Relaxed point defects in LiScS2 (R-3m)

Each is one defect in a periodic cell, named by the atoms that it adds and removes. Nearby atoms may have rearranged, and its site needn't be the most stable one. Unless it was free, the lattice is the bulk crystal's, which may come from another functional.

P in place of one S atom (Li12PS23Sc12, charge +3), loosely relaxed in r2SCAN+rVV10:
48
Lattice="-7.3572 2.1238 -6.039 -1.8393 -7.4334 -6.039 -9.1965 1.0619 6.039" pbc="T T T"
Sc -9.393 -2.746 -9.154
P -8.533 -4.929 -8.479
S -5.606 -5.373 -7.563
S -7.443 -2.14 -7.558
S -11.104 -2.093 -7.54
Li -14.585 -4.351 -6.134
Li -12.984 -1.121 -5.995
Li -9.249 -1.102 -6.039
Li -11.193 -4.148 -5.872
Li -7.218 -4.159 -5.811
S -7.376 -6.378 -4.486
S -9.216 -3.201 -4.493
S -11.11 -0.041 -4.516
S -3.644 -6.37 -4.398
S -12.95 -3.192 -4.436
S -5.503 -3.179 -4.445
S -7.345 0.009 -4.418
S -16.747 -3.295 -4.224
Sc -9.366 0.956 -3.161
Sc -5.255 0.663 -3.135
Sc -12.821 -5.322 -3.007
Sc -9.201 -5.309 -2.987
Sc -5.57 -5.315 -2.99
Sc -11.066 -2.161 -2.998
Sc -7.394 -2.173 -2.996
Sc -3.677 -2.124 -2.974
Sc -12.922 1.053 -2.997
Sc -14.711 -2.116 -2.915
S -9.185 -1.006 -1.572
S -10.977 2.102 -1.575
S -7.399 -4.274 -1.488
S -11.054 -4.242 -1.501
S -12.89 -1.073 -1.536
S -5.531 -1.137 -1.509
S -1.845 -1.059 -1.526
S -14.714 2.112 -1.501
Li -9.223 -3.025 -0.095
Li -0.075 -0.045 -0.068
Li -10.937 0.056 -0.073
Li -12.881 -3.12 -0.019
Li -14.658 -0.038 -0.026
Li -3.746 -0.022 -0.002
Li -7.348 -0.182 0.168
S -12.702 0.984 1.449
S -11.015 -1.932 1.451
S -9.148 1.093 1.544
S -7.399 -2.18 1.6
Sc -9.177 -1.002 3.035

P in place of one S atom (Li12PS23Sc12, atomic moments summing to 0.6 μB), loosely relaxed in r2SCAN+rVV10:
48
Lattice="-7.3572 2.1238 -6.039 -1.8393 -7.4334 -6.039 -9.1965 1.0619 6.039" pbc="T T T"
Sc -9.21 -3.123 -9.029
P -9.192 -5.307 -7.588
S -5.472 -5.313 -7.586
S -11.061 -2.092 -7.583
S -7.337 -2.083 -7.586
Li -11.097 -4.187 -6.07
Li -7.318 -4.223 -6.084
Li -14.722 -4.259 -6.043
Li -9.182 -1.047 -6.029
Li -7.361 2.121 -6.033
S -7.36 -6.372 -4.501
S -3.667 -6.371 -4.458
S -12.892 -3.184 -4.49
S -9.199 -3.185 -4.501
S -5.517 -3.183 -4.488
S -11.057 -0.012 -4.502
S -7.352 0.012 -4.458
S -16.586 -3.202 -4.421
Sc -12.864 -5.304 -3.035
Sc -9.195 -5.307 -3.032
Sc -5.523 -5.302 -3.021
Sc -14.71 -2.122 -3.003
Sc -11.043 -2.125 -3.032
Sc -7.355 -2.131 -3.021
Sc -3.675 -2.121 -3.027
Sc -9.238 1.039 -3.006
Sc -5.472 1.022 -2.99
Sc -12.878 1.057 -3.032
S -11.028 -4.251 -1.562
S -7.37 -4.255 -1.555
S -12.868 -1.058 -1.554
S -9.208 -1.098 -1.554
S -1.825 -1.053 -1.569
S -14.713 2.132 -1.564
S -11.073 2.133 -1.556
S -5.504 -1.098 -1.544
Li -12.861 -3.194 0.006
Li -9.21 -3.186 -0.005
Li -5.525 -3.187 -0.002
Li -7.338 -0.084 -0.028
Li -14.715 0.018 0.006
Li -11.033 0.002 -0.01
Li -3.66 0.006 0.01
S -11.036 -2.101 1.547
S -12.856 1.051 1.548
S -9.178 1.074 1.518
S -7.365 -2.138 1.551
Sc -9.188 -1.054 3.005
